Relaxed structures: Fm-3m Au(111) on F-43m AlP(111)A

7 cells of Au(111) on 4 of AlP(111)A, with [12-3] along [10-1]; the film is strained by +0.4% and +0.4% in the plane and −0.7% along its normal. The learned potential PET-MAD placed the film on the substrate, for up to three pairs of terminations. DFT then relaxed up to 6 Å on each side of the interface, with the rest of the substrate held and the rest of the film rigid, and the same atoms of each slab alone.

The interface (28 Al, 35 Au and 28 P atoms), relaxed in r2SCAN+rVV10:
91
Lattice="7.7267 0 0 3.8633 6.6915 0 0 0 46.08" pbc="T T F"
P 3.901 2.259 6.957
P 7.685 2.257 6.956
P 5.793 5.533 6.955
Al 0.399 0.234 7.949
Al 3.464 0.234 7.95
Al 1.93 2.893 7.949
Al 5.794 3.351 7.917
P 5.795 3.35 10.294
P 9.658 3.374 10.267
P 7.748 6.683 10.269
P 11.57 6.683 10.267
Al 1.931 1.119 11.062
Al 5.796 1.139 11.055
Al 3.88 4.456 11.056
Al 7.71 4.455 11.056
P 1.932 1.115 13.429
P 5.795 1.115 13.429
P 3.863 4.461 13.429
P 7.727 4.461 13.429
Al 3.863 2.231 14.217
Al 7.727 2.231 14.217
Al 5.795 5.576 14.217
Al 9.658 5.576 14.217
P 3.863 2.231 16.583
P 7.727 2.231 16.583
P 5.795 5.576 16.583
P 9.658 5.576 16.583
Al 0 0 17.372
Al 3.863 0 17.372
Al 1.932 3.346 17.372
Al 5.795 3.346 17.372
P 0 0 19.737
P 3.863 0 19.737
P 1.932 3.346 19.737
P 5.795 3.346 19.737
Al 1.932 1.115 20.526
Al 5.795 1.115 20.526
Al 3.863 4.461 20.526
Al 7.727 4.461 20.526
P 1.939 1.11 22.907
P 5.791 1.117 22.905
P 7.734 4.431 22.865
P 3.867 4.459 22.899
Al 3.864 2.235 23.713
Al 7.73 2.223 23.702
Al 5.826 5.556 23.657
Al 9.639 5.564 23.654
P 5.876 5.523 26.006
P 9.596 5.549 26.003
P 7.728 2.211 26.094
P 3.849 2.257 26.119
Al 3.877 6.601 26.608
Al 3.867 0.01 26.942
Al 5.815 3.338 26.998
Al 9.635 3.372 26.995
P 3.98 6.057 28.873
Au 4.082 2.042 29.032
Au 7.906 2.958 29.104
Au 2.475 4.267 29.413
Au 5.575 4.278 29.425
Au 7.926 5.892 29.356
Au 1.814 0.779 29.72
Au 6.345 0.871 29.887
Au 8.661 3.481 31.925
Au 3.201 1.67 31.977
Au 5.879 2.647 31.977
Au 3.689 4.5 31.994
Au 6.436 5.451 31.958
Au 8.089 0.653 32.1
Au 9.125 6.291 32.061
Au 2.014 0.351 34.358
Au 4.773 1.307 34.358
Au 7.533 2.263 34.358
Au 2.566 3.219 34.358
Au 5.325 4.175 34.358
Au 8.085 5.131 34.358
Au 10.844 6.087 34.358
Au 3.671 0.027 36.712
Au 6.43 0.983 36.712
Au 1.463 1.939 36.712
Au 4.223 2.895 36.712
Au 6.982 3.851 36.712
Au 9.742 4.807 36.712
Au 4.775 5.763 36.712
Au 8.088 0.665 39.121
Au 3.12 1.621 39.121
Au 5.88 2.576 39.121
Au 8.64 3.533 39.121
Au 3.672 4.488 39.121
Au 6.432 5.444 39.121
Au 9.191 6.4 39.121

The slab of F-43m AlP(111)A alone (28 Al and 28 P atoms), relaxed in r2SCAN+rVV10:
56
Lattice="7.7267 0 0 3.8633 6.6915 0 0 0 34.56" pbc="T T F"
P 3.901 2.259 6.516
P 7.685 2.257 6.515
P 5.793 5.533 6.513
Al 0.399 0.234 7.507
Al 3.464 0.234 7.508
Al 1.93 2.893 7.508
Al 5.794 3.351 7.475
P 9.658 3.374 9.826
P 7.748 6.683 9.827
P 11.57 6.683 9.825
P 5.795 3.35 9.853
Al 1.931 1.119 10.62
Al 5.796 1.139 10.614
Al 3.88 4.456 10.614
Al 7.71 4.455 10.614
P 1.932 1.115 12.987
P 5.795 1.115 12.987
P 3.863 4.461 12.987
P 7.727 4.461 12.987
Al 3.863 2.231 13.775
Al 7.727 2.231 13.775
Al 5.795 5.576 13.775
Al 9.658 5.576 13.775
P 3.863 2.231 16.141
P 7.727 2.231 16.141
P 5.795 5.576 16.141
P 9.658 5.576 16.141
Al 0 0 16.93
Al 3.863 0 16.93
Al 1.932 3.346 16.93
Al 5.795 3.346 16.93
P 0 0 19.296
P 3.863 0 19.296
P 1.932 3.346 19.296
P 5.795 3.346 19.296
Al 1.932 1.115 20.084
Al 5.795 1.115 20.084
Al 3.863 4.461 20.084
Al 7.727 4.461 20.084
P 3.863 4.459 22.419
P 1.872 1.148 22.465
P 5.854 1.148 22.465
P 7.726 4.391 22.466
Al 3.863 2.211 23.139
Al 5.81 5.584 23.14
Al 9.643 5.583 23.139
Al 7.726 2.229 23.553
P 3.861 2.244 25.48
P 5.782 5.567 25.48
P 9.67 5.568 25.48
Al 7.726 6.691 25.692
P 7.724 2.229 26.133
Al 2.17 3.483 26.573
Al 5.553 3.483 26.574
Al 3.862 6.412 26.574
P 3.861 4.459 28.053

The strained slab of Fm-3m Au(111) alone (35 Au atoms), relaxed in r2SCAN+rVV10:
35
Lattice="7.7267 0 0 3.8633 6.6915 0 0 0 23.04" pbc="T T F"
Au 3.657 0.061 6.821
Au 6.416 1.018 6.821
Au 1.449 1.974 6.821
Au 4.209 2.929 6.821
Au 6.968 3.885 6.821
Au 9.728 4.841 6.821
Au 4.761 5.797 6.821
Au 8.075 0.685 9.191
Au 3.108 1.64 9.191
Au 5.867 2.596 9.191
Au 8.627 3.553 9.191
Au 3.66 4.508 9.191
Au 6.419 5.464 9.191
Au 9.179 6.42 9.191
Au 2.018 0.348 11.527
Au 4.778 1.304 11.527
Au 7.537 2.26 11.527
Au 2.57 3.216 11.527
Au 5.329 4.171 11.527
Au 8.089 5.127 11.527
Au 10.848 6.083 11.527
Au 3.675 0.024 13.881
Au 6.434 0.98 13.881
Au 1.467 1.936 13.881
Au 4.227 2.892 13.881
Au 6.986 3.848 13.881
Au 9.746 4.804 13.881
Au 4.779 5.76 13.881
Au 8.092 0.661 16.29
Au 3.125 1.617 16.29
Au 5.884 2.573 16.29
Au 8.644 3.529 16.29
Au 3.676 4.485 16.29
Au 6.436 5.441 16.29
Au 9.195 6.397 16.29

The interface (28 Al, 35 Au and 28 P atoms), relaxed in r2SCAN+rVV10:
91
Lattice="7.7267 0 0 3.8633 6.6915 0 0 0 46.08" pbc="T T F"
Al 1.931 1.122 6.922
P 9.656 5.578 7.651
P 3.769 2.178 7.821
P 7.817 2.179 7.816
P 5.795 5.691 7.817
Al 5.792 3.353 8.34
Al 9.657 3.514 8.696
Al 7.87 6.611 8.697
Al 11.445 6.611 8.694
P 5.795 3.346 10.809
P 9.659 3.352 11.035
P 7.732 6.688 11.035
P 11.585 6.688 11.034
Al 1.932 1.115 11.759
Al 5.795 1.115 11.759
Al 3.863 4.461 11.759
Al 7.727 4.461 11.759
P 1.932 1.115 14.124
P 5.795 1.115 14.124
P 3.863 4.461 14.124
P 7.727 4.461 14.124
Al 3.863 2.231 14.913
Al 7.727 2.231 14.913
Al 5.795 5.576 14.913
Al 9.658 5.576 14.913
P 3.863 2.231 17.279
P 7.727 2.231 17.279
P 5.795 5.576 17.279
P 9.658 5.576 17.279
Al 0 0 18.067
Al 3.863 0 18.067
Al 1.932 3.346 18.067
Al 5.795 3.346 18.067
P 0 0 20.433
P 3.863 0 20.433
P 1.932 3.346 20.433
P 5.795 3.346 20.433
Al 1.932 1.115 21.222
Al 5.795 1.115 21.222
Al 3.863 4.461 21.222
Al 7.727 4.461 21.222
P 1.931 1.103 23.583
P 5.809 1.105 23.595
P 3.863 4.467 23.574
P 7.727 4.453 23.611
Al 3.865 2.236 24.315
Al 7.74 2.211 24.401
Al 5.785 5.57 24.395
Al 9.669 5.568 24.39
P 3.855 2.22 26.671
P 5.664 5.626 26.741
P 7.712 2.404 26.779
P 9.648 5.595 26.778
Al 7.658 6.654 27.409
Al 5.719 3.408 27.522
Al 1.98 3.371 27.554
Au 7.645 0.166 27.711
Au 1.131 1.955 29.627
Au 3.799 3.167 29.625
Au 9.365 5.005 29.638
Au 5.992 1.232 29.662
Au 3.291 0.129 29.823
Au 6.504 4.05 29.819
Au 7.692 0.797 31.962
Au 8.241 3.696 32.033
Au 3.297 4.682 31.992
Au 2.679 1.808 32.058
Au 5.438 2.711 32.071
Au 5.992 5.628 32.091
Au 8.837 6.547 32.071
Au 1.609 0.506 34.385
Au 4.369 1.462 34.385
Au 7.128 2.418 34.385
Au 2.161 3.374 34.385
Au 4.921 4.33 34.385
Au 7.68 5.285 34.385
Au 10.44 6.241 34.385
Au 3.266 0.182 36.74
Au 6.026 1.138 36.74
Au 8.785 2.094 36.74
Au 3.818 3.05 36.74
Au 6.577 4.006 36.74
Au 9.337 4.962 36.74
Au 4.37 5.918 36.74
Au 7.683 0.819 39.149
Au 2.716 1.775 39.149
Au 5.475 2.731 39.149
Au 8.235 3.687 39.149
Au 3.268 4.643 39.149
Au 6.027 5.599 39.149
Au 8.787 6.555 39.149

The slab of F-43m AlP(111)A alone (28 Al and 28 P atoms), relaxed in r2SCAN+rVV10:
56
Lattice="7.7267 0 0 3.8633 6.6915 0 0 0 33.6" pbc="T T F"
Al 1.931 1.122 6.833
P 9.656 5.578 7.562
P 3.769 2.178 7.732
P 7.817 2.179 7.727
P 5.795 5.691 7.728
Al 5.792 3.353 8.251
Al 9.657 3.514 8.607
Al 7.87 6.611 8.608
Al 11.445 6.611 8.605
P 5.795 3.346 10.72
P 9.659 3.352 10.946
P 7.732 6.688 10.946
P 11.585 6.688 10.945
Al 1.932 1.115 11.67
Al 5.795 1.115 11.67
Al 3.863 4.461 11.67
Al 7.727 4.461 11.67
P 1.932 1.115 14.036
P 5.795 1.115 14.036
P 3.863 4.461 14.036
P 7.727 4.461 14.036
Al 3.863 2.231 14.824
Al 7.727 2.231 14.824
Al 5.795 5.576 14.824
Al 9.658 5.576 14.824
P 3.863 2.231 17.19
P 7.727 2.231 17.19
P 5.795 5.576 17.19
P 9.658 5.576 17.19
Al 0 0 17.979
Al 3.863 0 17.979
Al 1.932 3.346 17.979
Al 5.795 3.346 17.979
P 0 0 20.344
P 3.863 0 20.344
P 1.932 3.346 20.344
P 5.795 3.346 20.344
Al 1.932 1.115 21.133
Al 5.795 1.115 21.133
Al 3.863 4.461 21.133
Al 7.727 4.461 21.133
P 1.923 1.109 23.498
P 5.804 1.109 23.499
P 3.863 4.47 23.499
P 7.727 4.46 23.504
Al 3.863 2.229 24.237
Al 7.727 2.22 24.345
Al 5.787 5.58 24.345
Al 9.666 5.58 24.346
P 7.726 2.006 26.722
P 3.863 2.229 26.66
P 5.602 5.686 26.722
P 9.851 5.685 26.723
Al 5.935 3.425 26.775
Al 9.518 3.424 26.775
Al 7.727 6.528 26.775
